Relaxed structures from a DFT study of Pd on Rh's site at the 1/2⟨110⟩ edge dislocation in Rh (Fm-3m)

They can include metastable forms and reference structures, such as a clean host or a free molecule. Learned potentials proposed many of the starting structures, and made any amorphous part.

The defect in the dipole's cell (PdRh743), relaxed in PBEsol with the first 502 atoms held:
744
Lattice="41.6992 0 0 0.0692 26.1953 2.3156 0 0 9.2623" pbc="T T T"
Rh 16.78 1.034 0.742
Rh 36.153 1.019 0.745
Rh 14 1.176 0.719
Rh 11.214 1.309 0.691
Rh 22.491 7.32 0.716
Rh 25.157 7.276 0.715
Rh 27.825 7.275 0.715
Rh 30.493 7.317 0.715
Rh 19.832 7.403 0.717
Rh 33.156 7.396 0.716
Rh 17.188 7.516 0.725
Rh 35.806 7.503 0.72
Rh 38.43 7.634 0.739
Rh 25.084 0.738 0.801
Rh 27.861 0.737 0.801
Rh 22.314 0.795 0.788
Rh 30.628 0.792 0.788
Rh 19.55 0.901 0.766
Rh 33.389 0.894 0.767
Rh 14.578 7.658 0.751
Rh 12.017 7.824 0.811
Rh 41.007 7.792 0.788
Rh 1.848 7.905 0.868
Rh 4.384 7.889 0.949
Rh 9.481 7.899 0.9
Rh 6.939 7.875 0.963
Rh 7.033 3.547 1.344
Rh 12.718 3.399 1.441
Rh 1.308 3.503 1.411
Rh 9.903 3.521 1.391
Rh 4.162 3.551 1.354
Rh 23.942 16.073 1.432
Rh 26.51 16.068 1.42
Rh 29.078 16.066 1.433
Rh 23.738 2.932 1.529
Rh 26.478 2.904 1.532
Rh 29.216 2.93 1.529
Rh 20.998 3.008 1.517
Rh 31.953 3.004 1.519
Rh 18.252 3.119 1.499
Rh 34.696 3.109 1.502
Rh 37.447 3.234 1.481
Rh 15.493 3.253 1.474
Rh 40.213 3.371 1.452
Rh 21.224 9.548 1.485
Rh 23.859 9.484 1.477
Rh 26.498 9.463 1.474
Rh 29.138 9.481 1.477
Rh 31.776 9.541 1.483
Rh 18.597 9.649 1.496
Rh 34.407 9.638 1.492
Rh 15.987 9.783 1.515
Rh 37.022 9.764 1.509
Rh 13.395 9.936 1.548
Rh 21.361 16.123 1.467
Rh 31.661 16.115 1.47
Rh 34.248 16.243 1.51
Rh 18.775 16.253 1.508
Rh 16.181 16.405 1.539
Rh 10.809 10.058 1.59
Rh 13.569 16.535 1.557
Rh 5.607 5.671 1.94
Rh 2.731 5.662 2.002
Rh 8.459 5.662 1.965
Rh 11.401 5.601 2.108
Rh 25.235 18.293 2.093
Rh 27.79 18.286 2.097
Rh 16.992 5.339 2.244
Rh 35.967 5.327 2.25
Rh 14.24 5.472 2.208
Rh 38.702 5.452 2.223
Rh 41.498 5.583 2.156
Rh 22.575 11.704 2.241
Rh 25.194 11.664 2.229
Rh 27.812 11.662 2.229
Rh 30.432 11.698 2.241
Rh 22.695 18.273 2.163
Rh 30.329 18.262 2.172
Rh 20.159 18.365 2.249
Rh 22.426 5.138 2.272
Rh 25.132 5.09 2.277
Rh 27.836 5.09 2.277
Rh 30.541 5.136 2.273
Rh 19.714 5.225 2.262
Rh 33.25 5.219 2.264
Rh 19.958 11.789 2.258
Rh 33.052 11.78 2.257
Rh 17.351 11.916 2.278
Rh 35.662 11.901 2.276
Rh 14.754 12.065 2.305
Rh 12.157 12.201 2.336
Rh 32.866 18.359 2.256
Rh 17.592 18.531 2.305
Rh 14.976 18.669 2.328
Rh 18.145 25.012 2.33
Rh 34.92 25 2.33
Rh 15.367 25.154 2.306
Rh 12.598 25.284 2.283
Rh 23.721 24.787 2.385
Rh 26.539 24.764 2.396
Rh 29.353 24.784 2.384
Rh 20.931 24.876 2.357
Rh 32.139 24.871 2.355
Rh 15.391 1.105 3.046
Rh 37.538 1.086 3.05
Rh 12.607 1.247 3.021
Rh 9.82 1.358 2.991
Rh 23.824 7.293 3.031
Rh 26.491 7.27 3.03
Rh 29.16 7.291 3.031
Rh 21.16 7.357 3.032
Rh 31.826 7.352 3.031
Rh 34.484 7.447 3.033
Rh 18.507 7.456 3.035
Rh 15.878 7.583 3.05
Rh 37.122 7.566 3.042
Rh 21.312 13.932 3.018
Rh 23.912 13.874 2.99
Rh 26.507 13.86 2.98
Rh 29.102 13.869 2.991
Rh 31.704 13.924 3.019
Rh 34.305 14.039 3.05
Rh 26.473 0.73 3.118
Rh 20.932 0.843 3.093
Rh 23.698 0.76 3.112
Rh 29.246 0.758 3.112
Rh 32.009 0.839 3.093
Rh 18.166 0.966 3.069
Rh 34.77 0.955 3.071
Rh 13.291 7.742 3.093
Rh 39.725 7.71 3.074
Rh 0.58 7.864 3.14
Rh 18.713 14.05 3.051
Rh 16.117 14.2 3.079
Rh 13.514 14.338 3.102
Rh 16.527 20.783 3.133
Rh 13.798 20.905 3.111
Rh 3.115 7.908 3.229
Rh 10.748 7.88 3.169
Rh 19.302 20.645 3.183
Rh 33.753 20.635 3.176
Rh 5.66 7.875 3.282
Rh 8.213 7.888 3.255
Rh 22.202 20.537 3.324
Rh 30.872 20.53 3.307
Rh 25.11 20.503 3.421
Rh 27.954 20.499 3.417
Rh 2.727 3.541 3.696
Rh 5.598 3.55 3.658
Rh 8.47 3.543 3.677
Rh 11.318 3.47 3.736
Rh 25.227 16.07 3.738
Rh 27.792 16.065 3.739
Rh 25.108 2.911 3.847
Rh 27.847 2.91 3.847
Rh 22.369 2.965 3.84
Rh 30.584 2.962 3.841
Rh 19.627 3.06 3.824
Rh 33.324 3.054 3.827
Rh 16.875 3.184 3.803
Rh 36.07 3.17 3.808
Rh 14.108 3.325 3.774
Rh 38.828 3.302 3.783
Rh 41.604 3.441 3.75
Rh 22.541 9.511 3.796
Rh 25.179 9.468 3.791
Rh 27.818 9.467 3.79
Rh 30.457 9.506 3.795
Rh 19.909 9.594 3.805
Rh 33.093 9.586 3.803
Rh 17.29 9.713 3.82
Rh 35.717 9.698 3.815
Rh 38.323 9.835 3.837
Rh 14.689 9.859 3.846
Rh 22.653 16.088 3.763
Rh 30.368 16.08 3.765
Rh 20.069 16.18 3.804
Rh 32.954 16.171 3.806
Rh 17.48 16.331 3.841
Rh 12.102 10.006 3.884
Rh 9.517 10.087 3.924
Rh 14.877 16.474 3.865
Rh 20.824 22.717 3.941
Rh 32.239 22.713 3.938
Rh 18.038 22.864 3.904
Rh 15.274 23.003 3.876
Rh 23.664 22.631 3.999
Rh 26.537 22.621 4.026
Rh 29.408 22.625 3.994
Rh 9.921 5.642 4.338
Rh 4.181 5.672 4.271
Rh 7.027 5.668 4.258
Rh 1.252 5.631 4.398
Rh 23.962 18.278 4.437
Rh 26.513 18.297 4.4
Rh 29.061 18.266 4.444
Rh 15.623 5.404 4.545
Rh 12.839 5.542 4.488
Rh 40.089 5.519 4.515
Rh 26.503 11.659 4.543
Rh 21.428 18.301 4.524
Rh 31.596 18.293 4.532
Rh 23.779 5.109 4.591
Rh 26.484 5.084 4.593
Rh 29.188 5.107 4.591
Rh 21.071 5.178 4.583
Rh 31.895 5.173 4.585
Rh 18.355 5.279 4.57
Rh 34.607 5.27 4.573
Rh 37.33 5.388 4.554
Rh 21.266 11.741 4.565
Rh 23.885 11.679 4.55
Rh 29.122 11.675 4.55
Rh 31.743 11.733 4.564
Rh 18.653 11.848 4.583
Rh 34.359 11.836 4.581
Rh 16.052 11.989 4.606
Rh 13.456 12.138 4.636
Rh 18.882 18.449 4.597
Rh 16.289 18.604 4.635
Rh 16.755 25.083 4.633
Rh 13.981 25.221 4.61
Rh 22.324 24.823 4.688
Rh 25.126 24.769 4.709
Rh 27.951 24.767 4.708
Rh 30.748 24.82 4.686
Rh 19.538 24.941 4.658
Rh 33.53 24.933 4.658
Rh 11.214 1.309 5.322
Rh 22.491 7.32 5.347
Rh 25.157 7.276 5.346
Rh 27.825 7.275 5.346
Rh 30.493 7.317 5.347
Rh 19.832 7.403 5.348
Rh 33.156 7.396 5.347
Rh 22.613 13.896 5.318
Rh 25.21 13.864 5.298
Rh 27.803 13.86 5.298
Rh 30.403 13.889 5.319
Rh 20.012 13.984 5.35
Rh 25.084 0.738 5.432
Rh 27.861 0.737 5.432
Rh 22.314 0.795 5.419
Rh 30.628 0.792 5.419
Rh 19.55 0.901 5.397
Rh 33.389 0.894 5.398
Rh 16.78 1.034 5.373
Rh 36.153 1.019 5.376
Rh 14 1.176 5.35
Rh 17.188 7.516 5.356
Rh 35.806 7.503 5.351
Rh 38.43 7.634 5.37
Rh 14.578 7.658 5.382
Rh 12.017 7.824 5.443
Rh 41.007 7.792 5.419
Rh 33.005 13.975 5.351
Rh 17.415 14.124 5.381
Rh 14.817 14.272 5.407
Rh 15.16 20.847 5.436
Rh 1.848 7.905 5.5
Rh 9.481 7.899 5.531
Rh 32.336 20.574 5.542
Rh 17.906 20.715 5.468
Rh 4.384 7.889 5.58
Rh 6.939 7.875 5.594
Rh 20.728 20.582 5.555
Rh 23.672 20.511 5.707
Rh 26.531 20.5 5.743
Rh 29.397 20.505 5.696
Rh 1.308 3.503 6.042
Rh 7.033 3.547 5.975
Rh 9.903 3.521 6.022
Rh 4.162 3.551 5.985
Rh 20.998 3.008 6.148
Rh 18.252 3.119 6.13
Rh 34.696 3.109 6.133
Rh 37.447 3.234 6.112
Rh 15.493 3.252 6.105
Rh 12.718 3.399 6.072
Rh 40.213 3.371 6.083
Rh 21.224 9.548 6.116
Rh 23.859 9.484 6.108
Rh 26.498 9.463 6.105
Rh 29.138 9.481 6.108
Rh 31.776 9.541 6.114
Rh 18.597 9.649 6.127
Rh 34.407 9.638 6.123
Rh 15.987 9.783 6.147
Rh 37.022 9.764 6.14
Rh 21.361 16.123 6.098
Rh 23.942 16.073 6.063
Rh 26.51 16.068 6.051
Rh 29.078 16.066 6.064
Rh 31.661 16.115 6.101
Rh 34.248 16.243 6.141
Rh 18.775 16.253 6.139
Rh 23.738 2.932 6.16
Rh 26.478 2.904 6.163
Rh 29.216 2.93 6.161
Rh 31.953 3.004 6.15
Rh 13.395 9.936 6.179
Rh 10.809 10.058 6.221
Rh 16.181 16.405 6.17
Rh 13.569 16.535 6.188
Rh 19.427 22.79 6.237
Rh 33.633 22.782 6.235
Rh 16.654 22.935 6.205
Rh 13.897 23.066 6.181
Rh 25.101 22.624 6.336
Rh 27.972 22.62 6.333
Rh 22.235 22.659 6.284
Rh 30.832 22.655 6.279
Rh 2.731 5.662 6.633
Rh 5.607 5.671 6.571
Rh 8.459 5.662 6.597
Rh 11.401 5.601 6.739
Rh 25.235 18.293 6.724
Rh 27.79 18.286 6.728
Rh 14.24 5.472 6.839
Rh 41.498 5.583 6.787
Rh 22.695 18.273 6.794
Rh 30.329 18.262 6.803
Rh 22.426 5.138 6.903
Rh 25.132 5.09 6.908
Rh 27.836 5.09 6.908
Rh 30.541 5.136 6.904
Rh 19.714 5.225 6.893
Rh 33.25 5.219 6.895
Rh 16.992 5.339 6.875
Rh 35.967 5.327 6.881
Rh 38.702 5.452 6.854
Rh 22.575 11.704 6.872
Rh 25.194 11.664 6.86
Rh 27.812 11.662 6.861
Rh 30.432 11.698 6.872
Rh 19.958 11.789 6.889
Rh 33.052 11.78 6.888
Rh 17.351 11.916 6.909
Rh 35.662 11.901 6.907
Rh 14.754 12.065 6.936
Rh 20.159 18.365 6.88
Rh 32.866 18.359 6.887
Rh 17.592 18.531 6.936
Rh 15.367 25.154 6.937
Rh 12.598 25.284 6.914
Rh 12.157 12.201 6.967
Rh 14.976 18.669 6.959
Rh 23.721 24.787 7.016
Rh 26.539 24.764 7.027
Rh 29.353 24.784 7.015
Rh 20.931 24.876 6.988
Rh 32.139 24.871 6.986
Rh 18.145 25.012 6.961
Rh 34.92 25 6.961
Rh 9.82 1.358 7.622
Rh 21.312 13.932 7.649
Rh 23.912 13.874 7.621
Rh 26.507 13.86 7.611
Rh 29.102 13.869 7.622
Rh 31.704 13.924 7.65
Rh 26.473 0.73 7.749
Rh 20.932 0.843 7.724
Rh 23.698 0.76 7.743
Rh 29.246 0.758 7.742
Rh 32.009 0.839 7.724
Rh 18.166 0.966 7.7
Rh 34.77 0.955 7.702
Rh 15.391 1.105 7.677
Rh 37.538 1.086 7.681
Rh 12.607 1.247 7.652
Rh 23.824 7.293 7.662
Rh 26.491 7.27 7.661
Rh 29.16 7.291 7.662
Rh 21.16 7.357 7.663
Rh 31.826 7.352 7.662
Rh 34.484 7.447 7.663
Rh 18.507 7.456 7.666
Rh 15.878 7.583 7.681
Rh 37.122 7.566 7.673
Rh 13.291 7.742 7.723
Rh 39.725 7.71 7.705
Rh 34.305 14.039 7.682
Rh 18.713 14.05 7.682
Rh 16.117 14.2 7.711
Rh 13.514 14.338 7.733
Rh 13.798 20.905 7.742
Rh 0.58 7.864 7.771
Rh 10.748 7.88 7.8
Rh 19.302 20.645 7.814
Rh 33.753 20.635 7.808
Rh 16.527 20.783 7.764
Rh 3.115 7.909 7.86
Rh 5.66 7.875 7.913
Rh 8.213 7.888 7.885
Rh 30.872 20.53 7.938
Rh 22.202 20.537 7.955
Rh 27.955 20.499 8.048
Rh 25.11 20.503 8.052
Rh 2.727 3.541 8.327
Rh 5.598 3.55 8.288
Rh 8.47 3.543 8.308
Rh 16.874 3.183 8.434
Rh 36.07 3.17 8.439
Rh 14.108 3.325 8.405
Rh 38.828 3.302 8.414
Rh 41.604 3.441 8.381
Rh 11.318 3.469 8.366
Rh 22.541 9.511 8.427
Rh 25.179 9.468 8.421
Rh 27.818 9.467 8.421
Rh 30.457 9.506 8.426
Rh 19.909 9.594 8.436
Rh 33.093 9.586 8.434
Rh 35.717 9.698 8.446
Rh 22.653 16.088 8.394
Rh 25.227 16.07 8.369
Rh 27.792 16.065 8.37
Rh 30.368 16.08 8.396
Rh 20.069 16.18 8.434
Rh 32.954 16.171 8.437
Rh 25.108 2.911 8.478
Rh 27.847 2.91 8.478
Rh 22.369 2.965 8.471
Rh 30.584 2.962 8.472
Rh 19.627 3.06 8.455
Rh 33.324 3.054 8.457
Rh 17.29 9.713 8.451
Rh 38.323 9.835 8.468
Rh 14.689 9.859 8.477
Rh 12.102 10.006 8.515
Rh 17.48 16.331 8.471
Rh 14.877 16.474 8.496
Rh 18.038 22.864 8.535
Rh 15.274 23.003 8.507
Rh 9.517 10.087 8.555
Rh 23.664 22.631 8.631
Rh 29.408 22.625 8.625
Rh 20.824 22.717 8.572
Rh 32.239 22.713 8.569
Rh 26.537 22.621 8.657
Rh 4.181 5.672 8.902
Rh 7.027 5.668 8.889
Rh 1.251 5.631 9.029
Rh 9.921 5.642 8.969
Rh 26.513 18.297 9.031
Rh 12.839 5.542 9.119
Rh 40.089 5.519 9.145
Rh 23.962 18.278 9.068
Rh 29.061 18.266 9.075
Rh 23.779 5.109 9.221
Rh 26.484 5.084 9.224
Rh 29.188 5.107 9.222
Rh 21.071 5.178 9.214
Rh 31.895 5.173 9.216
Rh 18.355 5.279 9.201
Rh 34.607 5.27 9.204
Rh 15.623 5.404 9.176
Rh 37.33 5.388 9.185
Rh 21.266 11.741 9.196
Rh 23.885 11.679 9.181
Rh 26.503 11.659 9.174
Rh 29.122 11.675 9.181
Rh 31.743 11.733 9.195
Rh 18.653 11.848 9.214
Rh 34.359 11.836 9.212
Rh 16.052 11.989 9.237
Rh 21.428 18.301 9.155
Rh 31.596 18.293 9.163
Rh 18.882 18.449 9.228
Rh 13.981 25.221 9.241
Rh 13.456 12.138 9.266
Rh 16.289 18.604 9.266
Rh 22.324 24.823 9.319
Rh 25.126 24.769 9.34
Rh 27.95 24.767 9.339
Rh 30.748 24.82 9.317
Rh 19.538 24.941 9.289
Rh 33.53 24.933 9.288
Rh 16.755 25.083 9.264
Rh 22.613 13.896 9.949
Rh 25.21 13.864 9.928
Rh 27.803 13.861 9.929
Rh 30.403 13.889 9.95
Rh 20.012 13.984 9.981
Rh 33.005 13.975 9.982
Rh 17.415 14.124 10.012
Rh 14.817 14.272 10.038
Rh 17.906 20.715 10.099
Rh 15.16 20.847 10.066
Rh 20.728 20.582 10.186
Rh 32.336 20.574 10.173
Rh 23.673 20.511 10.338
Rh 29.397 20.505 10.327
Rh 26.531 20.5 10.374
Rh 16.654 22.935 10.836
Rh 13.897 23.066 10.812
Rh 22.235 22.659 10.915
Rh 30.833 22.655 10.91
Rh 19.427 22.79 10.867
Rh 33.633 22.782 10.866
Rh 25.101 22.624 10.966
Rh 27.972 22.619 10.964
Rh 38.925 1.154 0.724
Rh 0.006 1.285 0.699
Rh 2.791 1.38 0.671
Rh 5.601 1.407 0.655
Rh 8.422 1.39 0.664
Rh 39.62 9.909 1.537
Rh 36.844 16.389 1.539
Rh 0.508 10.044 1.577
Rh 3.093 10.102 1.615
Rh 5.663 10.103 1.632
Rh 8.23 10.098 1.623
Rh 39.456 16.517 1.557
Rh 0.385 16.618 1.567
Rh 10.941 16.633 1.567
Rh 3.026 16.686 1.578
Rh 5.667 16.707 1.577
Rh 8.306 16.691 1.574
Rh 7.063 25.436 2.249
Rh 38.263 12.042 2.299
Rh 40.862 12.183 2.329
Rh 35.437 18.519 2.309
Rh 38.055 18.653 2.329
Rh 1.658 18.846 2.321
Rh 12.33 18.78 2.334
Rh 40.702 18.763 2.332
Rh 4.344 18.894 2.321
Rh 7.004 18.897 2.333
Rh 9.671 18.858 2.335
Rh 37.693 25.136 2.308
Rh 40.458 25.263 2.287
Rh 1.519 25.37 2.265
Rh 4.286 25.431 2.251
Rh 9.834 25.386 2.26
Rh 1.765 12.272 2.359
Rh 4.365 12.307 2.382
Rh 6.958 12.31 2.387
Rh 9.555 12.28 2.368
Rh 40.314 1.221 3.028
Rh 1.397 1.34 3
Rh 4.191 1.402 2.976
Rh 7.015 1.404 2.973
Rh 36.903 14.183 3.077
Rh 39.506 14.318 3.099
Rh 0.423 14.427 3.116
Rh 10.9 14.44 3.119
Rh 3.044 14.487 3.131
Rh 5.663 14.512 3.139
Rh 8.282 14.495 3.134
Rh 36.52 20.767 3.131
Rh 39.245 20.887 3.111
Rh 0.263 20.985 3.101
Rh 11.085 21.004 3.097
Rh 2.968 21.074 3.079
Rh 5.669 21.085 3.091
Rh 8.377 21.068 3.09
Rh 35.544 16.318 3.842
Rh 1.566 23.203 3.842
Rh 9.783 23.215 3.841
Rh 4.305 23.26 3.835
Rh 7.044 23.264 3.834
Rh 40.914 9.982 3.872
Rh 1.802 10.083 3.913
Rh 4.38 10.105 3.942
Rh 6.945 10.101 3.946
Rh 38.147 16.456 3.865
Rh 1.698 16.64 3.882
Rh 12.257 16.589 3.878
Rh 40.767 16.572 3.878
Rh 4.353 16.685 3.888
Rh 6.987 16.704 3.892
Rh 9.624 16.667 3.887
Rh 35.018 22.852 3.903
Rh 37.778 22.986 3.877
Rh 12.524 23.124 3.856
Rh 40.525 23.104 3.857
Rh 36.964 11.97 4.602
Rh 39.562 12.114 4.629
Rh 34.144 18.441 4.602
Rh 36.743 18.589 4.638
Rh 13.657 18.728 4.647
Rh 39.376 18.711 4.649
Rh 36.308 25.069 4.634
Rh 39.076 25.201 4.613
Rh 0.139 25.321 4.591
Rh 11.216 25.34 4.586
Rh 2.901 25.407 4.572
Rh 5.674 25.442 4.564
Rh 8.45 25.418 4.569
Rh 0.463 12.234 4.66
Rh 10.856 12.248 4.668
Rh 3.066 12.296 4.689
Rh 5.663 12.309 4.703
Rh 8.257 12.299 4.696
Rh 0.316 18.807 4.651
Rh 10.999 18.823 4.65
Pd 3.001 18.876 4.652
Rh 5.688 18.901 4.652
Rh 8.337 18.883 4.651
Rh 0.006 1.285 5.331
Rh 2.791 1.38 5.301
Rh 5.601 1.407 5.287
Rh 8.423 1.39 5.295
Rh 38.924 1.154 5.355
Rh 35.604 14.11 5.38
Rh 38.204 14.253 5.404
Rh 12.208 14.395 5.426
Rh 40.813 14.377 5.423
Rh 1.733 14.461 5.44
Rh 9.591 14.474 5.443
Rh 37.884 20.83 5.435
Rh 40.6 20.941 5.42
Rh 1.603 21.042 5.415
Rh 9.731 21.041 5.409
Rh 12.44 20.958 5.419
Rh 4.331 21.095 5.41
Rh 7.027 21.085 5.406
Rh 4.355 14.503 5.452
Rh 6.972 14.508 5.454
Rh 35.145 20.702 5.464
Rh 5.674 23.267 6.15
Rh 39.62 9.909 6.169
Rh 0.509 10.043 6.208
Rh 3.093 10.102 6.246
Rh 36.844 16.389 6.171
Rh 39.457 16.518 6.189
Rh 0.39 16.621 6.196
Rh 10.941 16.633 6.199
Rh 3.025 16.668 6.216
Rh 5.663 16.71 6.206
Rh 8.305 16.691 6.206
Rh 36.4 22.92 6.205
Rh 39.151 23.048 6.183
Rh 0.197 23.156 6.165
Rh 2.935 23.237 6.153
Rh 8.415 23.246 6.153
Rh 11.153 23.174 6.163
Rh 5.663 10.102 6.263
Rh 8.23 10.098 6.254
Rh 38.263 12.043 6.931
Rh 35.437 18.519 6.939
Rh 37.693 25.136 6.94
Rh 40.46 25.261 6.917
Rh 1.52 25.37 6.897
Rh 4.286 25.431 6.883
Rh 7.061 25.435 6.88
Rh 9.834 25.386 6.892
Rh 40.861 12.181 6.959
Rh 1.765 12.272 6.991
Rh 4.366 12.307 7.015
Rh 6.959 12.308 7.018
Rh 9.556 12.281 6.999
Rh 38.055 18.652 6.962
Rh 1.658 18.845 6.982
Rh 12.331 18.78 6.965
Rh 40.702 18.764 6.97
Rh 4.344 18.893 6.982
Rh 7.004 18.898 6.971
Rh 9.671 18.858 6.967
Rh 1.398 1.339 7.631
Rh 4.191 1.401 7.607
Rh 7.014 1.404 7.603
Rh 40.314 1.221 7.659
Rh 36.903 14.182 7.708
Rh 39.507 14.319 7.73
Rh 0.422 14.426 7.747
Rh 39.244 20.888 7.742
Rh 0.257 20.989 7.73
Rh 11.085 21.004 7.729
Rh 2.967 21.055 7.717
Rh 5.675 21.089 7.721
Rh 8.378 21.069 7.722
Rh 10.9 14.44 7.75
Rh 3.044 14.491 7.762
Rh 5.664 14.512 7.77
Rh 8.281 14.496 7.765
Rh 36.519 20.767 7.762
Rh 40.914 9.982 8.503
Rh 1.802 10.084 8.544
Rh 35.544 16.317 8.473
Rh 38.148 16.456 8.496
Rh 12.257 16.589 8.509
Rh 40.769 16.572 8.509
Rh 1.706 16.655 8.52
Rh 4.346 16.7 8.525
Rh 6.986 16.704 8.523
Rh 9.624 16.667 8.518
Rh 35.018 22.852 8.534
Rh 37.778 22.986 8.508
Rh 12.524 23.124 8.487
Rh 40.524 23.105 8.49
Rh 1.567 23.201 8.473
Rh 9.783 23.216 8.472
Rh 4.305 23.258 8.466
Rh 7.045 23.264 8.467
Rh 4.38 10.106 8.574
Rh 6.945 10.101 8.577
Rh 36.964 11.97 9.234
Rh 34.145 18.441 9.233
Rh 39.076 25.201 9.244
Rh 0.139 25.32 9.223
Rh 11.216 25.34 9.218
Rh 2.901 25.404 9.205
Rh 5.674 25.441 9.196
Rh 8.45 25.418 9.2
Rh 39.562 12.114 9.26
Rh 0.463 12.234 9.29
Rh 10.856 12.248 9.299
Rh 3.066 12.3 9.319
Rh 5.663 12.31 9.334
Rh 8.256 12.299 9.327
Rh 36.742 18.589 9.269
Rh 13.656 18.728 9.279
Rh 39.375 18.711 9.28
Rh 0.334 18.809 9.282
Rh 11.001 18.823 9.282
Rh 3 18.875 9.282
Rh 5.669 18.901 9.283
Rh 8.339 18.883 9.282
Rh 36.308 25.069 9.266
Rh 35.604 14.11 10.011
Rh 38.204 14.253 10.035
Rh 1.614 21.029 10.039
Rh 9.73 21.041 10.04
Rh 12.441 20.958 10.05
Rh 4.321 21.08 10.034
Rh 7.025 21.085 10.037
Rh 12.209 14.394 10.057
Rh 40.812 14.377 10.054
Rh 1.733 14.464 10.071
Rh 4.354 14.505 10.084
Rh 6.973 14.508 10.084
Rh 9.591 14.473 10.074
Rh 35.145 20.702 10.095
Rh 37.884 20.83 10.066
Rh 40.602 20.941 10.052
Rh 36.4 22.92 10.836
Rh 39.153 23.047 10.813
Rh 0.197 23.156 10.796
Rh 2.935 23.234 10.785
Rh 8.413 23.246 10.783
Rh 11.153 23.174 10.794
Rh 5.675 23.268 10.781
